Relaxed surfaces of S2ScGaSe (P-3m1)

Miller indices refer to the conventional cell with roughly a = 3.7 Å, c = 18.7 Å. A slab's termination, or an adsorbate's site, needn't be the most stable one. Unless it was free, the lattice is the bulk crystal's, which may come from another functional.

A (0001) slab (2 Ga, 4 S, 2 Sc and 2 Se atoms), relaxed in r2SCAN+rVV10:
10
Lattice="3.7818 0 0 -1.8909 3.2752 0 0 0 30.1611" pbc="T T F"
Se 0 2.183 7.436
Ga 0 0 8.554
S 0 0 10.738
Sc 0 2.183 12.31
S 1.891 1.092 13.493
S 0 2.183 16.668
Sc 1.891 1.092 17.851
S 0 0 19.423
Ga 0 0 21.607
Se 1.891 1.092 22.725

A (0001) slab (4 Ga, 8 S, 4 Sc and 4 Se atoms), relaxed in r2SCAN+rVV10 with the first 10 atoms held:
20
Lattice="3.7818 0 0 -1.8909 3.2752 0 0 0 48.8615" pbc="T T F"
Se 0 2.183 16.8
Ga 0 0 17.922
S 0 0 20.108
Sc 0 2.183 21.678
S 1.891 1.092 22.86
S 0 2.183 26.001
Sc 1.891 1.092 27.183
S 0 0 28.754
Ga 0 0 30.939
Se 1.891 1.092 32.061
S 0 2.183 7.457
Sc 1.891 1.092 8.641
S 0 0 10.214
Ga 0 0 12.399
Se 1.891 1.092 13.517
Se 0 2.183 35.345
Ga 0 0 36.463
S 0 0 38.647
Sc 0 2.183 40.221
S 1.891 1.092 41.405
